Relaxed structures: YRu4P12

In YRu4P12, one P atom in 24 was replaced by S, Cl or Sb. All runs used one cell of 34 atoms, in which the atoms and the lattice relaxed.

S substituting for P in YRu4P12 (Im-3), 1 in 24, relaxed in r2SCAN:
34
Lattice="0.0032 8.0631 0 8.0561 0.0033 0 0 0 -8.0535" pbc="T T T"
P 0.008 2.872 -6.909
P 2.888 4.041 -6.895
P 5.182 4.048 -6.889
P 0.01 5.184 -6.898
Ru 2.031 2.017 -6.053
Ru 6.046 6.071 -6.051
Ru 6.05 2.022 -6.038
Ru 2.02 6.049 -6.038
P 1.16 0.003 -5.183
P 6.922 0.009 -5.179
P 4.029 1.167 -5.158
P 4.032 6.917 -5.176
P 1.151 2.883 -4.027
P 6.876 2.879 -4.027
Y 3.988 4.084 -4.027
P 1.152 5.183 -4.027
P 6.889 5.184 -4.027
P 1.16 0.003 -2.87
P 6.922 0.009 -2.874
P 4.029 1.167 -2.896
P 4.032 6.917 -2.878
Ru 2.031 2.017 -2
Ru 6.05 2.022 -2.015
Ru 2.02 6.049 -2.015
Ru 6.046 6.071 -2.003
P 2.888 4.041 -1.158
P 5.182 4.048 -1.164
P 0.01 5.184 -1.155
P 0.008 2.872 -1.145
P 2.785 1.144 0
S 5.235 1.125 0
P 2.865 6.919 0
P 5.188 6.867 0
Y 8.033 7.962 0

S substituting for P in YRu4P12 (Im-3), 1 in 24, relaxed in PBEsol:
34
Lattice="0.0018 8.0127 0 8.0036 0.0018 0 0 0 -8.0019" pbc="T T T"
P 0.007 2.85 -6.855
P 2.858 4.016 -6.847
P 5.157 4.022 -6.841
P 0.007 5.156 -6.845
Ru 2.017 2.005 -6.012
Ru 6.006 2.004 -6.007
Ru 2.004 6.012 -6
Ru 6.006 6.031 -6.01
P 1.162 0.004 -5.154
P 6.867 0.008 -5.15
P 4.003 6.868 -5.151
P 4.002 1.162 -5.133
P 6.825 2.848 -4.001
P 1.145 2.853 -4.001
Y 3.96 4.054 -4.001
P 1.146 5.159 -4.001
P 6.838 5.157 -4.001
P 6.867 0.008 -2.852
P 4.002 1.162 -2.869
P 4.003 6.868 -2.851
P 1.162 0.004 -2.848
Ru 2.017 2.005 -1.99
Ru 6.006 2.004 -1.995
Ru 2.004 6.012 -2.002
Ru 6.006 6.031 -1.992
P 2.858 4.016 -1.155
P 5.157 4.022 -1.161
P 0.007 5.156 -1.157
P 0.007 2.85 -1.147
P 2.783 1.146 0
S 5.195 1.13 0
P 5.157 6.817 0
P 2.844 6.866 0
Y 7.999 7.919 0

Cl substituting for P in YRu4P12 (Im-3), 1 in 24, relaxed in r2SCAN:
34
Lattice="0.0135 8.092 0 8.0997 0.0135 0 0 0 -8.0877" pbc="T T T"
P 0.02 2.901 -6.93
P 2.915 4.064 -6.911
P 5.213 4.072 -6.897
P 0.032 5.21 -6.911
Ru 2.046 2.033 -6.087
Ru 2.045 6.077 -6.059
Ru 6.089 6.123 -6.086
Ru 6.127 2.083 -6.011
P 1.178 0.01 -5.202
P 6.981 0.036 -5.194
P 4.067 1.196 -5.178
P 4.066 6.958 -5.199
P 1.17 2.906 -4.044
P 6.906 2.925 -4.044
Y 3.916 4.109 -4.044
P 1.164 5.22 -4.044
P 6.931 5.224 -4.044
P 1.178 0.01 -2.886
P 6.981 0.036 -2.893
P 4.067 1.196 -2.91
P 4.066 6.958 -2.889
Ru 6.127 2.083 -2.077
Ru 2.046 2.033 -2
Ru 2.045 6.077 -2.029
Ru 6.089 6.123 -2.001
P 0.02 2.901 -1.157
P 2.915 4.064 -1.177
P 5.213 4.072 -1.191
P 0.032 5.21 -1.177
P 2.542 1.111 0
Cl 5.452 1.115 0
P 5.218 6.703 0
P 2.86 6.958 0
Y 8.036 7.842 0

Cl substituting for P in YRu4P12 (Im-3), 1 in 24, relaxed in PBEsol:
34
Lattice="0.01 8.0353 0 8.04 0.01 0 0 0 -8.0335" pbc="T T T"
P 0.021 2.871 -6.877
P 2.883 4.036 -6.862
P 0.027 5.177 -6.857
P 5.185 4.043 -6.848
Ru 2.034 2.021 -6.039
Ru 6.073 2.053 -5.987
Ru 2.027 6.035 -6.019
Ru 6.045 6.076 -6.04
P 1.182 0.011 -5.172
P 6.92 0.031 -5.164
P 4.033 6.903 -5.171
P 4.037 1.19 -5.15
P 1.159 2.872 -4.017
P 6.85 2.886 -4.017
Y 3.885 4.076 -4.017
P 1.154 5.192 -4.017
P 6.871 5.189 -4.017
P 1.182 0.011 -2.862
P 6.92 0.031 -2.869
P 4.037 1.19 -2.884
P 4.033 6.903 -2.862
Ru 2.034 2.021 -1.994
Ru 6.073 2.053 -2.046
Ru 2.027 6.035 -2.014
Ru 6.045 6.076 -1.993
P 0.021 2.871 -1.156
P 2.883 4.036 -1.171
P 5.185 4.043 -1.185
P 0.027 5.177 -1.176
P 2.554 1.11 0
Cl 5.371 1.119 0
P 5.174 6.661 0
P 2.838 6.897 0
Y 7.987 7.805 0

Sb substituting for P in YRu4P12 (Im-3), 1 in 24, relaxed in r2SCAN:
34
Lattice="0.0032 8.0913 0 8.1025 0.0032 0 0 0 -8.1378" pbc="T T T"
P 8.091 2.882 -6.968
P 2.898 4.045 -6.972
P 5.193 4.05 -6.957
P 0.009 5.191 -6.954
Ru 2.011 2.039 -6.084
Ru 2.042 6.072 -6.102
Ru 6.083 6.056 -6.086
Ru 6.091 2.109 -5.966
P 1.154 0.008 -5.23
P 6.942 0.02 -5.223
P 4.033 1.17 -5.207
P 4.063 6.942 -5.226
P 1.2 2.927 -4.069
P 7.036 2.985 -4.069
Y 3.947 4.106 -4.069
P 1.188 5.238 -4.069
P 6.992 5.235 -4.069
P 1.154 0.008 -2.908
P 6.942 0.02 -2.915
P 4.033 1.17 -2.931
P 4.063 6.942 -2.912
Ru 6.091 2.109 -2.172
Ru 2.011 2.039 -2.054
Ru 6.083 6.056 -2.051
Ru 2.042 6.072 -2.035
P 8.091 2.882 -1.17
P 2.898 4.045 -1.165
P 5.193 4.05 -1.181
P 0.009 5.191 -1.183
P 2.696 1.148 0
Sb 5.204 1.176 0
P 5.227 6.759 0
P 2.897 6.889 0
Y 0.134 7.833 0

Sb substituting for P in YRu4P12 (Im-3), 1 in 24, relaxed in PBEsol:
34
Lattice="0.0025 8.0362 0 8.0463 0.0025 0 0 0 -8.0946" pbc="T T T"
P 8.035 2.857 -6.925
P 2.87 4.017 -6.933
P 5.168 4.023 -6.919
P 0.011 5.16 -6.908
Ru 1.998 2.026 -6.051
Ru 2.029 6.031 -6.07
Ru 6.043 6.017 -6.053
Ru 6.049 2.094 -5.935
P 1.157 0.007 -5.205
P 6.883 0.02 -5.199
P 4.008 1.169 -5.188
P 4.036 6.894 -5.207
P 1.198 2.9 -4.047
P 6.983 2.96 -4.047
Y 3.929 4.072 -4.047
P 1.186 5.213 -4.047
P 6.941 5.214 -4.047
P 1.157 0.007 -2.89
P 6.883 0.02 -2.895
P 4.008 1.169 -2.906
P 4.036 6.894 -2.888
Ru 6.049 2.094 -2.159
Ru 1.998 2.026 -2.043
Ru 2.029 6.031 -2.025
Ru 6.043 6.017 -2.042
P 8.035 2.857 -1.17
P 2.87 4.017 -1.161
P 5.168 4.023 -1.175
P 0.011 5.16 -1.186
P 2.659 1.146 0
Sb 5.163 1.162 0
P 5.187 6.687 0
P 2.869 6.831 0
Y 0.111 7.787 0
